Relaxed point defects in MgSiAl6As8 (Pmn21)

Each is one defect in a periodic cell, named by the atoms that it adds and removes. Nearby atoms may have rearranged, and its site needn't be the most stable one. Unless it was free, the lattice is the bulk crystal's, which may come from another functional.

One As vacancy (Al24As31Mg4Si4, charge +3), relaxed in r2SCAN:
63
Lattice="-8.0692 0 6.6006 -8.0692 0 -6.6006 0 -13.8371 0" pbc="T T T"
As -10.038 -11.503 -4.173
As -6.095 -11.498 -4.17
As -10.067 -4.742 -4.182
As -6.059 -4.747 -4.18
As -8.067 -8.046 -4.133
Al -10.067 -9.157 -3.282
Al -6.065 -9.154 -3.28
Mg -12.121 -12.689 -3.206
Mg -4.012 -12.689 -3.205
Si -8.067 -11.973 -3.175
Al -8.064 -5.791 -3.232
Al -10.668 -2.7 -3.169
Al -5.464 -2.701 -3.17
As -8.069 -12.51 -0.962
As -10.189 -2.316 -0.852
As -5.951 -2.32 -0.853
As -14.11 -9.18 -0.844
As -10.099 -9.214 -0.83
As -6.037 -9.212 -0.829
As -2.026 -9.184 -0.843
As -12.079 -5.809 -0.849
As -4.054 -5.809 -0.848
As -8.068 -5.719 -0.797
As -13.98 -2.337 -0.817
As -2.164 -2.337 -0.823
As -12.11 -12.756 -0.65
As -4.033 -12.758 -0.649
Mg -8.068 -1.093 -0.056
Al -14.146 -11.475 -0.045
Al -10.09 -11.505 0.032
Al -6.049 -11.503 0.031
Al -1.992 -11.479 -0.046
Al -12.097 -8.088 -0.009
Al -8.068 -8.071 0.003
Al -4.036 -8.089 -0.009
Al -14.063 -4.663 -0.043
Al -2.07 -4.662 -0.045
Al -10.124 -4.642 0.027
Al -6.011 -4.644 0.026
Si -12.1 -1.205 -0.012
Si -4.042 -1.206 -0.011
As -12.066 -8.148 2.45
As -4.065 -8.145 2.449
As -12.074 -1.192 2.35
As -4.064 -1.193 2.353
As -9.981 -11.525 2.482
As -6.152 -11.524 2.482
As -8.066 -8.024 2.457
As -10.075 -4.606 2.483
As -6.056 -4.607 2.482
As -8.067 -1.041 2.567
Si -8.067 -12.592 3.293
Al -10.014 -9.211 3.302
Al -6.116 -9.211 3.301
Al -12.063 -5.842 3.292
Al -4.064 -5.839 3.291
Al -8.065 -5.749 3.299
Al -10.084 -2.29 3.292
Al -6.053 -2.293 3.296
As -8.068 -12.52 5.666
As -8.067 -5.717 5.762
Mg -8.072 -1.12 6.196
Al -8.068 -8.051 6.597

One As vacancy (Al24As31Mg4Si4, charge -3), relaxed in r2SCAN:
63
Lattice="-8.0692 0 6.6006 -8.0692 0 -6.6006 0 -13.8371 0" pbc="T T T"
Al -8.072 -8.077 -6.586
Mg -8.074 -1.108 -6.546
As -9.927 -11.551 -4.134
As -6.201 -11.547 -4.136
As -8.068 -8.041 -4.117
As -10.076 -4.603 -4.123
As -6.062 -4.602 -4.123
As -8.07 -1.018 -3.958
Mg -12.09 -12.67 -3.297
Mg -4.043 -12.669 -3.295
Al -10.052 -9.277 -3.303
Al -6.084 -9.276 -3.303
Al -8.069 -5.755 -3.299
Al -10.085 -2.262 -3.285
Al -6.055 -2.263 -3.279
Si -8.063 -12.57 -2.858
As -14.017 -2.322 -0.858
As -2.132 -2.327 -0.858
As -10.047 -9.407 -0.821
As -6.103 -9.416 -0.822
As -14.108 -9.222 -0.818
As -2.037 -9.224 -0.816
As -12.071 -5.829 -0.82
As -8.073 -5.754 -0.821
As -4.076 -5.836 -0.819
As -10.084 -2.183 -0.804
As -6.064 -2.187 -0.799
As -12.115 -12.755 -0.699
As -4.031 -12.753 -0.697
Mg -8.072 -0.331 -0.252
Al -9.754 -11.918 -0.103
Al -6.393 -11.93 -0.106
Al -14.149 -11.566 0.022
Al -1.989 -11.569 0.025
Al -12.035 -8.171 -0.005
Al -4.11 -8.177 -0.004
Al -8.074 -8.145 -0.027
Al -14.065 -4.626 -0.004
Al -2.08 -4.631 -0.003
Al -10.097 -4.545 -0.016
Al -6.046 -4.547 -0.018
Si -12.102 -1.189 -0.032
Si -4.044 -1.188 -0.033
As -9.982 -11.521 2.435
As -6.154 -11.522 2.435
As -12.118 -1.243 2.357
As -4.023 -1.245 2.354
As -12.093 -8.113 2.48
As -4.044 -8.113 2.48
As -8.069 -8.039 2.465
As -10.07 -4.591 2.47
As -6.067 -4.591 2.469
As -8.071 -1.001 2.457
Si -8.068 -12.582 3.312
Al -10.042 -9.254 3.311
Al -6.096 -9.255 3.309
Al -12.099 -5.771 3.296
Al -8.068 -5.75 3.289
Al -4.039 -5.771 3.296
Al -10.079 -2.237 3.259
Al -6.061 -2.237 3.26
As -8.07 -12.587 5.67
As -8.072 -5.728 5.775

One As vacancy (Al24As31Mg4Si4, charge +1), loosely relaxed in r2SCAN:
63
Lattice="-8.0692 0 6.6006 -8.0692 0 -6.6006 0 -13.8371 0" pbc="T T T"
Mg -8.071 -1.133 -6.533
As -9.968 -11.551 -4.07
As -6.175 -11.557 -4.062
As -8.069 -8.038 -4.147
As -10.077 -4.626 -4.144
As -6.065 -4.626 -4.144
As -8.073 -1.077 -3.918
Al -10.042 -9.218 -3.319
Al -6.097 -9.221 -3.319
Al -8.07 -5.75 -3.314
Al -10.131 -2.325 -3.292
Al -6.012 -2.325 -3.287
Si -8.076 -12.648 -3.155
As -14.036 -2.31 -0.859
As -2.108 -2.316 -0.857
As -10.055 -9.266 -0.844
As -6.091 -9.265 -0.844
As -14.102 -9.243 -0.823
As -2.041 -9.247 -0.823
As -12.075 -5.8 -0.837
As -4.073 -5.804 -0.838
As -8.073 -5.722 -0.844
As -10.137 -2.23 -0.823
As -6.01 -2.23 -0.818
As -12.108 -12.793 -0.698
As -4.031 -12.798 -0.719
Mg -8.075 -0.682 -0.221
Al -10.073 -11.568 0.008
Al -6.049 -11.559 0.017
Al -14.164 -11.541 0.042
Al -1.983 -11.545 0.036
Al -12.088 -8.109 0.004
Al -4.054 -8.11 0.005
Al -8.073 -8.049 0.01
Al -14.077 -4.631 -0.014
Al -10.095 -4.585 0.002
Al -6.05 -4.585 0.002
Al -2.07 -4.636 -0.013
Si -12.113 -1.243 -0.009
Si -4.029 -1.243 -0.013
As -12.111 -1.275 2.355
As -4.029 -1.268 2.352
As -9.937 -11.546 2.468
As -6.189 -11.546 2.477
As -12.098 -8.124 2.473
As -4.041 -8.122 2.474
As -8.068 -8.027 2.475
As -10.071 -4.616 2.468
As -6.069 -4.615 2.468
As -8.069 -1.023 2.467
Mg -12.084 -12.736 3.27
Si -8.067 -12.657 3.338
Mg -4.048 -12.736 3.29
Al -10.037 -9.217 3.293
Al -6.1 -9.216 3.295
Al -12.105 -5.77 3.289
Al -4.036 -5.768 3.291
Al -8.069 -5.738 3.304
Al -10.091 -2.288 3.253
Al -6.046 -2.287 3.253
As -8.071 -12.608 5.697
As -8.074 -5.731 5.769
Al -8.073 -8.072 6.586

One As vacancy (Al24As31Mg4Si4, charge -1), loosely relaxed in r2SCAN:
63
Lattice="-8.0692 0 6.6006 -8.0692 0 -6.6006 0 -13.8371 0" pbc="T T T"
Al -8.069 -8.07 -6.574
As -10.083 -4.647 -4.161
As -6.059 -4.643 -4.161
As -9.969 -11.591 -4.137
As -6.214 -11.604 -4.108
As -8.07 -8.069 -4.11
As -8.079 -1.168 -4.113
Mg -4.08 -12.741 -3.277
Al -10.04 -9.299 -3.303
Al -6.105 -9.306 -3.295
Al -8.069 -5.768 -3.329
Al -10.098 -2.329 -3.338
Al -6.051 -2.322 -3.334
Mg -12.064 -12.746 -3.238
Si -8.114 -12.777 -3.126
As -8.069 -5.704 -0.856
As -13.968 -2.294 -0.909
As -2.169 -2.296 -0.911
As -10.081 -2.196 -0.852
As -10.019 -9.326 -0.813
As -6.11 -9.321 -0.805
As -14.094 -9.213 -0.79
As -2.044 -9.21 -0.799
As -12.055 -5.811 -0.834
As -4.086 -5.807 -0.835
As -6.061 -2.193 -0.848
As -4.264 -12.728 -0.675
As -11.875 -12.726 -0.643
Mg -8.071 -0.471 -0.345
Al -14.071 -11.559 0.042
Al -2.087 -11.555 0.02
Al -12.045 -8.138 0.022
Al -4.089 -8.13 0.02
Al -8.066 -8.041 -0.016
Al -14.056 -4.61 -0.036
Al -2.084 -4.61 -0.035
Al -10.083 -4.546 -0.024
Al -6.056 -4.542 -0.024
Si -12.053 -1.181 -0.042
Si -4.082 -1.178 -0.047
Al -9.561 -11.612 0.144
Al -6.529 -11.606 0.174
As -12.122 -1.278 2.328
As -4.019 -1.269 2.323
As -10.072 -4.615 2.45
As -6.066 -4.612 2.45
As -8.07 -0.989 2.431
As -12.108 -8.144 2.496
As -4.034 -8.137 2.497
As -8.066 -8.037 2.47
As -9.98 -11.538 2.579
As -6.147 -11.535 2.604
Al -10.089 -2.264 3.215
Al -6.049 -2.262 3.214
Al -10.038 -9.214 3.339
Al -6.096 -9.213 3.349
Al -12.107 -5.786 3.284
Al -4.034 -5.784 3.286
Al -8.068 -5.745 3.286
Si -8.069 -12.624 3.41
As -8.076 -12.577 5.745
As -8.071 -5.719 5.763
Mg -8.068 -1.165 6.537

One As vacancy (Al24As31Mg4Si4, charge +2, atomic moments summing to 0.4 μB), loosely relaxed in r2SCAN:
63
Lattice="-8.0692 0 6.6006 -8.0692 0 -6.6006 0 -13.8371 0" pbc="T T T"
As -10.02 -11.46 -4.174
As -6.115 -11.464 -4.173
As -10.07 -4.72 -4.173
As -6.057 -4.725 -4.172
As -8.064 -8.024 -4.136
Si -8.069 -12.429 -3.356
Mg -12.095 -12.649 -3.265
Mg -4.038 -12.649 -3.265
Al -10.045 -9.173 -3.29
Al -6.086 -9.177 -3.288
Al -8.065 -5.777 -3.232
Al -10.647 -2.658 -3.174
Al -5.479 -2.662 -3.173
As -8.071 -12.55 -1.009
As -14.104 -9.191 -0.848
As -10.097 -9.214 -0.833
As -6.039 -9.214 -0.832
As -2.032 -9.192 -0.848
As -12.084 -5.801 -0.841
As -4.052 -5.802 -0.842
As -8.069 -5.723 -0.791
As -14.022 -2.304 -0.778
As -10.189 -2.321 -0.848
As -5.95 -2.323 -0.848
As -2.121 -2.304 -0.783
As -12.098 -12.761 -0.694
As -4.042 -12.761 -0.693
Al -14.122 -11.49 -0.018
Al -10.052 -11.531 -0.013
Al -6.087 -11.53 -0.015
Al -2.015 -11.491 -0.018
Al -12.098 -8.091 -0.005
Al -8.068 -8.082 0.004
Al -4.036 -8.091 -0.005
Al -14.07 -4.647 -0.039
Al -10.124 -4.639 0.032
Al -6.012 -4.64 0.032
Al -2.065 -4.647 -0.04
Si -12.097 -1.196 -0.017
Si -4.043 -1.196 -0.016
Mg -8.069 -1.062 -0.041
As -12.05 -1.184 2.355
As -4.085 -1.185 2.357
As -9.967 -11.525 2.456
As -6.165 -11.525 2.456
As -12.082 -8.138 2.456
As -4.05 -8.133 2.456
As -8.065 -8.023 2.462
As -10.074 -4.591 2.495
As -6.057 -4.588 2.495
As -8.067 -1.041 2.569
Si -8.067 -12.597 3.298
Al -10.024 -9.214 3.292
Al -6.105 -9.215 3.293
Al -12.06 -5.835 3.296
Al -4.069 -5.83 3.296
Al -8.065 -5.746 3.3
Al -10.062 -2.275 3.325
Al -6.073 -2.275 3.329
As -8.069 -12.508 5.671
As -8.068 -5.721 5.765
Mg -8.072 -1.044 6.485
Al -8.068 -8.064 6.595

One As vacancy (Al24As31Mg4Si4, charge -2, atomic moments summing to 0.4 μB), relaxed in r2SCAN:
63
Lattice="-8.0692 0 6.6006 -8.0692 0 -6.6006 0 -13.8371 0" pbc="T T T"
Al -8.072 -8.07 -6.573
As -9.942 -11.586 -4.126
As -6.206 -11.591 -4.119
As -8.069 -8.063 -4.106
As -10.081 -4.632 -4.147
As -6.059 -4.631 -4.147
As -8.072 -1.125 -4.088
Mg -12.076 -12.717 -3.26
Mg -4.062 -12.717 -3.269
Al -10.041 -9.3 -3.288
Al -6.1 -9.304 -3.286
Al -8.069 -5.765 -3.314
Al -10.09 -2.302 -3.322
Al -6.051 -2.301 -3.317
Si -8.081 -12.727 -3.043
As -13.978 -2.311 -0.899
As -2.164 -2.315 -0.902
As -10.035 -9.364 -0.802
As -6.11 -9.372 -0.8
As -14.101 -9.215 -0.791
As -2.042 -9.218 -0.793
As -12.056 -5.815 -0.827
As -4.086 -5.82 -0.825
As -8.071 -5.725 -0.839
As -10.066 -2.164 -0.836
As -6.075 -2.172 -0.833
As -11.993 -12.727 -0.661
As -4.15 -12.73 -0.67
Mg -8.064 -0.317 -0.357
Al -14.108 -11.572 0.029
Al -2.036 -11.574 0.024
Al -4.103 -8.153 0.018
Al -12.039 -8.148 0.019
Al -8.07 -8.088 -0.015
Al -14.057 -4.616 -0.026
Al -2.085 -4.619 -0.024
Al -10.084 -4.527 -0.028
Al -6.055 -4.531 -0.028
Si -12.072 -1.176 -0.045
Si -4.067 -1.177 -0.048
Al -9.672 -11.751 0.066
Al -6.469 -11.763 0.073
As -12.12 -1.263 2.333
As -4.019 -1.261 2.33
As -8.07 -0.982 2.426
As -9.988 -11.526 2.536
As -6.147 -11.526 2.542
As -12.105 -8.136 2.5
As -4.036 -8.135 2.5
As -8.069 -8.037 2.476
As -10.072 -4.603 2.453
As -6.066 -4.601 2.453
Al -10.081 -2.248 3.222
Al -6.057 -2.247 3.223
Al -10.04 -9.228 3.341
Al -6.099 -9.23 3.343
Al -12.103 -5.781 3.291
Al -4.036 -5.781 3.29
Al -8.069 -5.743 3.286
Si -8.068 -12.602 3.372
As -8.071 -12.589 5.715
As -8.071 -5.721 5.768
Mg -8.071 -1.161 6.553

One Mg vacancy (Al24As32Mg3Si4, charge -2), relaxed in r2SCAN:
63
Lattice="-8.0692 0 6.6006 -8.0692 0 -6.6006 0 -13.8371 0" pbc="T T T"
As -8.066 -1.034 -4.234
As -9.962 -11.543 -4.149
As -6.169 -11.543 -4.145
As -8.067 -8.03 -4.134
As -10.067 -4.587 -4.148
As -6.066 -4.587 -4.148
Mg -12.087 -12.746 -3.305
Si -8.066 -12.692 -3.311
Mg -4.043 -12.746 -3.304
Al -10.041 -9.24 -3.31
Al -6.092 -9.239 -3.309
Al -8.067 -5.726 -3.32
Al -10.04 -2.236 -3.345
Al -6.093 -2.236 -3.344
As -8.07 -12.568 -0.934
As -10.203 -2.297 -0.865
As -5.939 -2.298 -0.864
As -14.124 -9.256 -0.821
As -2.016 -9.257 -0.82
As -10.108 -9.226 -0.828
As -6.032 -9.227 -0.828
As -12.124 -5.783 -0.831
As -4.018 -5.784 -0.831
As -8.071 -5.717 -0.834
As -1.928 -2.17 -0.751
As -12.117 -12.787 -0.704
As -4.024 -12.787 -0.703
As -14.216 -2.168 -0.75
Al -14.23 -11.622 -0.032
Al -10.078 -11.559 0.008
Al -6.062 -11.559 0.008
Al -1.908 -11.624 -0.033
Al -12.124 -8.084 -0.003
Al -8.07 -8.064 -0.01
Al -4.015 -8.084 -0.003
Al -10.133 -4.594 -0.007
Al -6.007 -4.594 -0.006
Al -14.091 -4.506 -0.037
Al -2.049 -4.508 -0.037
Si -12.169 -1.265 -0.031
Si -3.973 -1.266 -0.031
Mg -8.071 -1.122 -0.009
As -12.097 -1.285 2.351
As -4.036 -1.286 2.352
As -9.976 -11.539 2.475
As -6.156 -11.539 2.478
As -12.102 -8.104 2.478
As -4.03 -8.104 2.478
As -8.067 -8.034 2.467
As -10.067 -4.587 2.475
As -6.066 -4.588 2.476
As -8.067 -1.062 2.571
Al -10.044 -9.232 3.305
Al -6.089 -9.232 3.304
Al -12.109 -5.74 3.291
Al -8.067 -5.737 3.305
Al -4.024 -5.74 3.292
Si -8.067 -12.632 3.378
Al -10.102 -2.267 3.387
Al -6.031 -2.267 3.389
As -8.068 -12.875 5.725
As -8.07 -5.702 5.777
Al -8.07 -8.052 6.584

One Mg vacancy (Al24As32Mg3Si4, charge -1, atomic moments summing to 0.5 μB), relaxed in r2SCAN:
63
Lattice="-8.0692 0 6.6006 -8.0692 0 -6.6006 0 -13.8371 0" pbc="T T T"
As -8.069 -1.045 -4.239
As -9.965 -11.543 -4.133
As -6.177 -11.546 -4.131
As -8.069 -8.03 -4.129
As -10.064 -4.589 -4.136
As -6.064 -4.59 -4.146
Al -6.093 -2.244 -3.353
Mg -12.091 -12.745 -3.305
Si -8.074 -12.701 -3.312
Mg -4.051 -12.748 -3.306
Al -10.043 -9.233 -3.303
Al -6.096 -9.233 -3.305
Al -12.095 -5.748 -3.305
Al -8.062 -5.728 -3.312
Al -10.039 -2.241 -3.341
As -8.07 -12.565 -0.94
As -10.201 -2.315 -0.865
As -5.921 -2.312 -0.874
As -14.137 -9.294 -0.818
As -2.006 -9.271 -0.821
As -10.106 -9.218 -0.825
As -6.027 -9.206 -0.827
As -12.124 -5.791 -0.827
As -3.998 -5.764 -0.827
As -8.063 -5.714 -0.829
As -14.193 -2.146 -0.764
As -1.979 -2.135 -0.796
As -12.093 -12.796 -0.711
As -4.058 -12.772 -0.708
Al -14.175 -11.663 0.004
Al -1.974 -11.628 0.001
Al -10.069 -11.547 0.004
Al -6.08 -11.535 0.012
Al -12.128 -8.096 0.004
Al -8.067 -8.056 -0.003
Al -4.002 -8.076 0.004
Al -10.126 -4.607 0.003
Al -5.998 -4.599 0.007
Al -14.089 -4.501 -0.028
Al -2.005 -4.506 -0.01
Si -12.147 -1.26 -0.032
Si -4.004 -1.224 -0.012
Mg -8.06 -1.125 -0.034
As -12.107 -1.279 2.341
As -4.03 -1.281 2.357
As -9.99 -11.539 2.471
As -6.158 -11.541 2.481
As -12.104 -8.107 2.483
As -4.033 -8.11 2.482
As -8.068 -8.032 2.471
As -10.067 -4.593 2.483
As -6.063 -4.592 2.483
As -8.059 -1.08 2.548
Si -8.08 -12.651 3.32
Al -10.043 -9.229 3.305
Al -6.097 -9.231 3.308
Al -12.109 -5.743 3.294
Al -8.064 -5.738 3.309
Al -10.107 -2.259 3.333
Al -6.021 -2.273 3.377
As -8.096 -12.835 5.692
As -8.055 -5.706 5.779
Al -8.066 -8.061 6.596

One Al vacancy (Al23As32Mg4Si4, charge -3), loosely relaxed in r2SCAN:
63
Lattice="-8.0692 0 6.6006 -8.0692 0 -6.6006 0 -13.8371 0" pbc="T T T"
As -6.25 -11.528 -4.352
As -10.018 -11.567 -4.137
As -8.066 -8.054 -4.138
As -10.067 -4.615 -4.127
As -6.064 -4.618 -4.131
As -8.06 -1.036 -4.02
Mg -4.169 -12.655 -3.372
Si -8.02 -12.556 -3.281
Al -10.049 -9.251 -3.314
Al -6.108 -9.339 -3.322
Al -12.099 -5.782 -3.299
Al -8.066 -5.779 -3.305
Al -10.081 -2.278 -3.312
Al -6.022 -2.277 -3.33
Mg -12.135 -12.697 -3.153
As -8.085 -12.568 -0.91
As -14.122 -9.377 -0.776
As -10.127 -9.243 -0.83
As -6.036 -9.23 -0.835
As -2.032 -9.233 -0.82
As -12.092 -5.797 -0.825
As -8.057 -5.757 -0.823
As -4.02 -5.798 -0.828
As -14.003 -2.286 -0.817
As -10.155 -2.34 -0.844
As -5.936 -2.312 -0.844
As -2.072 -2.274 -0.811
As -4.04 -12.768 -0.743
As -12.246 -12.752 -0.588
Al -10.151 -11.612 -0.024
Al -1.914 -11.612 -0.043
Al -6.08 -11.55 0.023
Al -16.062 -8.124 -0.038
Al -12.196 -8.124 -0.047
Al -8.085 -8.118 -0.002
Al -4.028 -8.105 0.005
Al -14.075 -4.599 -0.014
Al -10.109 -4.63 -0.001
Al -6.006 -4.622 -0.003
Al -2.033 -4.602 -0.003
Si -12.047 -1.164 -0.037
Si -4.023 -1.196 -0.007
Mg -8.061 -1.102 0.009
As -12.077 -1.257 2.36
As -4.029 -1.232 2.374
As -10.017 -11.54 2.455
As -6.184 -11.539 2.469
As -12.13 -8.131 2.462
As -8.072 -8.06 2.472
As -4.047 -8.12 2.477
As -10.072 -4.625 2.479
As -6.063 -4.613 2.473
As -8.068 -1.068 2.598
Al -10.07 -9.241 3.301
Al -12.108 -5.803 3.289
Al -8.068 -5.774 3.302
Al -10.1 -2.293 3.312
Al -6.026 -2.283 3.316
Si -8.117 -12.601 3.393
Al -6.097 -9.235 3.398
As -7.853 -12.355 5.693
As -8.061 -5.733 5.775
Mg -8.024 -0.904 6.553

One Al vacancy (Al23As32Mg4Si4, charge -2, atomic moments summing to 0.5 μB), relaxed in r2SCAN:
63
Lattice="-8.0692 0 6.6006 -8.0692 0 -6.6006 0 -13.8371 0" pbc="T T T"
As -6.224 -11.528 -4.331
As -9.996 -11.567 -4.137
As -8.087 -8.06 -4.137
As -10.082 -4.615 -4.118
As -6.079 -4.61 -4.121
As -8.053 -1.015 -4.013
Mg -4.144 -12.669 -3.39
Si -7.997 -12.543 -3.271
Al -10.066 -9.258 -3.311
Al -6.139 -9.348 -3.304
Al -8.081 -5.778 -3.302
Al -4.054 -5.799 -3.316
Al -10.074 -2.279 -3.301
Al -6.016 -2.266 -3.321
Mg -12.102 -12.712 -3.154
As -8.053 -12.594 -0.905
As -3.98 -12.769 -0.763
As -14.255 -9.394 -0.848
As -10.151 -9.293 -0.833
As -6.066 -9.218 -0.828
As -2.087 -9.212 -0.827
As -12.136 -5.883 -0.814
As -8.057 -5.763 -0.824
As -4.026 -5.776 -0.833
As -10.138 -2.399 -0.829
As -13.958 -2.297 -0.813
As -5.918 -2.294 -0.839
As -2.021 -2.228 -0.796
As -12.198 -12.778 -0.603
Al -10.117 -11.654 -0.029
Al -6.039 -11.556 -0.023
Al -1.907 -11.553 -0.026
Al -12.215 -8.234 -0.016
Al -8.122 -8.118 -0.013
Al -4.072 -8.076 0.011
Al -10.127 -4.691 0.009
Al -14.081 -4.612 -0.001
Al -6.01 -4.606 0.002
Al -2.039 -4.57 0.007
Si -12.004 -1.175 -0.041
Si -3.995 -1.19 -0.001
Mg -8.056 -1.121 0.039
Mg -15.988 -0.871 -0.019
As -10.008 -11.529 2.442
As -6.135 -11.544 2.432
As -12.069 -1.262 2.351
As -4.014 -1.232 2.375
As -12.168 -8.15 2.469
As -8.111 -8.05 2.455
As -4.064 -8.123 2.483
As -10.082 -4.619 2.489
As -6.076 -4.605 2.48
As -8.055 -1.036 2.641
Si -8.083 -12.541 3.345
Al -10.095 -9.238 3.295
Al -6.139 -9.245 3.309
Al -8.079 -5.768 3.307
Al -4.049 -5.784 3.309
Al -10.096 -2.28 3.328
Al -6.008 -2.275 3.322
As -7.799 -12.257 5.674
As -8.078 -5.724 5.783
Al -8.093 -8.098 6.579

One Si vacancy (Al24As32Mg4Si3, charge -4), relaxed in r2SCAN:
63
Lattice="-8.0692 0 6.6006 -8.0692 0 -6.6006 0 -13.8371 0" pbc="T T T"
Al -8.068 -8.089 -6.573
Mg -8.07 -1.067 -6.441
As -9.793 -11.581 -4.129
As -6.331 -11.579 -4.128
As -8.065 -8.07 -4.107
As -10.102 -4.658 -4.13
As -6.032 -4.657 -4.131
As -8.069 -1.017 -3.913
Mg -11.939 -12.638 -3.36
Mg -4.188 -12.637 -3.358
Al -10.078 -9.363 -3.38
Al -6.051 -9.361 -3.38
Al -9.987 -2.307 -3.367
Al -6.148 -2.305 -3.366
Al -8.066 -5.782 -3.33
As -8.069 -12.504 -1.111
As -10.112 -9.269 -0.855
As -6.027 -9.267 -0.856
As -10.17 -2.287 -0.853
As -5.975 -2.289 -0.853
As -14.103 -9.211 -0.841
As -2.034 -9.212 -0.838
As -12.102 -5.794 -0.834
As -4.037 -5.794 -0.834
As -8.07 -5.728 -0.838
As -14.035 -2.277 -0.839
As -2.108 -2.274 -0.838
As -12.059 -12.76 -0.74
As -4.084 -12.76 -0.736
Al -8.069 -8.115 -0.059
Mg -8.071 -0.924 -0.052
Al -9.929 -11.622 0.042
Al -6.211 -11.62 0.045
Al -12.08 -8.104 -0.003
Al -4.056 -8.104 -0.004
Al -14.078 -4.592 -0.002
Al -10.123 -4.581 -0.014
Al -6.016 -4.581 -0.014
Al -2.061 -4.591 -0.001
Si -12.09 -1.191 -0.011
Si -4.054 -1.192 -0.012
Al -14.081 -11.527 0.114
Al -2.056 -11.528 0.115
As -8.066 -8.053 2.438
As -12.142 -1.255 2.369
As -3.99 -1.257 2.368
As -10.018 -11.552 2.517
As -6.113 -11.551 2.522
As -12.083 -8.102 2.473
As -4.045 -8.104 2.472
As -10.054 -4.588 2.47
As -6.079 -4.588 2.47
As -8.067 -1.041 2.577
Al -10.048 -9.24 3.299
Al -6.082 -9.239 3.298
Al -12.075 -5.785 3.285
Al -8.067 -5.767 3.293
Al -4.058 -5.787 3.285
Al -10.116 -2.247 3.289
Al -6.017 -2.247 3.289
Si -8.066 -12.587 3.359
As -8.069 -12.527 5.712
As -8.071 -5.728 5.774

One Si vacancy (Al24As32Mg4Si3, charge -3, atomic moments summing to 0.5 μB), loosely relaxed in r2SCAN:
63
Lattice="-8.0692 0 6.6006 -8.0692 0 -6.6006 0 -13.8371 0" pbc="T T T"
Al -8.072 -8.051 -6.592
Mg -8.068 -1.12 -6.421
As -9.588 -11.57 -4.15
As -6.528 -11.565 -4.157
As -8.069 -8.015 -4.126
As -10.097 -4.657 -4.141
As -6.037 -4.658 -4.141
As -8.065 -1.021 -3.89
Al -10.021 -9.317 -3.354
Al -6.116 -9.314 -3.352
Al -10.001 -2.316 -3.361
Al -6.129 -2.317 -3.358
Mg -11.848 -12.657 -3.321
Mg -4.281 -12.659 -3.313
Al -8.067 -5.745 -3.318
As -8.066 -12.493 -1.095
As -14.118 -9.19 -0.846
As -10.109 -9.248 -0.843
As -6.032 -9.246 -0.843
As -2.025 -9.195 -0.844
As -12.099 -5.794 -0.837
As -4.04 -5.792 -0.837
As -8.07 -5.71 -0.836
As -14.031 -2.281 -0.84
As -10.178 -2.292 -0.848
As -5.958 -2.295 -0.846
As -2.107 -2.279 -0.842
As -12.075 -12.735 -0.693
As -4.065 -12.736 -0.687
Al -8.071 -8.087 -0.054
Mg -8.067 -0.945 -0.071
Al -14.158 -11.512 0.04
Al -12.089 -8.096 -0.009
Al -4.05 -8.094 -0.011
Al -14.075 -4.596 -0.011
Al -10.126 -4.585 -0.006
Al -6.013 -4.586 -0.005
Al -2.063 -4.594 -0.01
Si -12.094 -1.196 -0.008
Si -4.043 -1.196 -0.007
Al -9.935 -11.593 0.059
Al -6.201 -11.592 0.065
Al -1.982 -11.514 0.052
As -8.069 -8.05 2.437
As -12.141 -1.246 2.372
As -3.99 -1.247 2.372
As -10.04 -11.568 2.527
As -6.093 -11.565 2.534
As -12.107 -8.148 2.467
As -4.03 -8.148 2.465
As -10.081 -4.611 2.473
As -6.054 -4.61 2.473
As -8.065 -1.077 2.553
Si -8.068 -12.634 3.331
Al -10.044 -9.246 3.293
Al -6.093 -9.244 3.292
Al -12.099 -5.81 3.287
Al -8.068 -5.755 3.283
Al -4.034 -5.81 3.287
Al -10.12 -2.262 3.288
Al -6.011 -2.262 3.291
As -8.071 -12.6 5.673
As -8.07 -5.707 5.759

One interstitial As atom (Al24As33Mg4Si4, charge +1), relaxed in r2SCAN:
65
Lattice="-8.0692 0 6.6006 -8.0692 0 -6.6006 0 -13.8371 0" pbc="T T T"
As -10 -11.543 -4.131
As -6.161 -11.429 -4.104
As -8.089 -8.041 -4.13
As -6.098 -4.663 -4.118
As -10.09 -4.63 -4.134
As -8.06 -1.038 -3.984
Al -10.1 -2.321 -3.353
Si -8.065 -12.572 -3.291
Al -10.049 -9.223 -3.301
Al -12.107 -5.781 -3.282
Al -8.103 -5.77 -3.285
Al -4.035 -5.765 -3.297
Mg -12.098 -12.729 -3.208
Al -6.099 -9.146 -3.245
Al -6.121 -2.361 -3.227
As -8.058 -12.545 -0.923
As -14.183 -8.935 -0.875
As -14.211 -2.677 -0.925
As -10.119 -2.362 -0.888
As -4.033 -12.794 -0.754
As -2.075 -9.267 -0.815
As -6.038 -9.185 -0.796
As -10.049 -9.095 -0.843
As -12.084 -5.791 -0.813
As -4.038 -5.789 -0.84
As -8.05 -5.707 -0.832
As -5.976 -2.307 -0.774
As -2.097 -2.248 -0.759
As -12.065 -12.089 -0.685
Si -12.208 -1.933 -0.05
Al -1.992 -11.577 -0.002
Al -6.044 -11.514 -0.006
Al -14.223 -11.138 0.025
Al -12.083 -8.056 0.021
Al -4.032 -8.07 0.021
Al -8.04 -8.003 0.006
Al -0.127 -8.038 0.015
Al -14.187 -4.873 0.017
Al -10.087 -4.643 0.007
Al -6.01 -4.636 -0.004
Al -2.099 -4.583 0.012
Si -4.055 -1.2 0.025
Mg -16.021 -1.073 0.032
Al -9.887 -11.315 0.085
Mg -8.097 -1.059 0.053
As -13.102 -13.78 0.595
As -12.087 -1.561 2.335
As -6.078 -4.691 2.445
As -4.049 -1.256 2.407
As -9.955 -11.552 2.511
As -6.108 -11.502 2.477
As -12.103 -8.105 2.484
As -8.106 -8.052 2.458
As -4.025 -8.107 2.48
As -10.07 -4.593 2.479
As -8.024 -1.03 2.628
Mg -12.121 -12.776 3.226
Al -6.033 -2.394 3.238
Si -8.007 -12.576 3.338
Al -10.067 -9.229 3.328
Al -6.1 -9.173 3.279
Al -8.093 -5.783 3.31
Al -9.962 -2.307 3.397
As -7.973 -12.51 5.697
As -8.215 -5.773 5.764
